Relaxed crystal structures

Nb4N3 (I4/mmm), relaxed in LDA:
{"group": "I4/mmm", "cell": {"a": 4.337, "c": 8.538}, "sites": [["Nb", "4c", 0, 0.5, 0], ["Nb", "4e", 0, 0, 0.253], ["N", "2a", 0, 0, 0], ["N", "4d", 0, 0.5, 0.25]]}
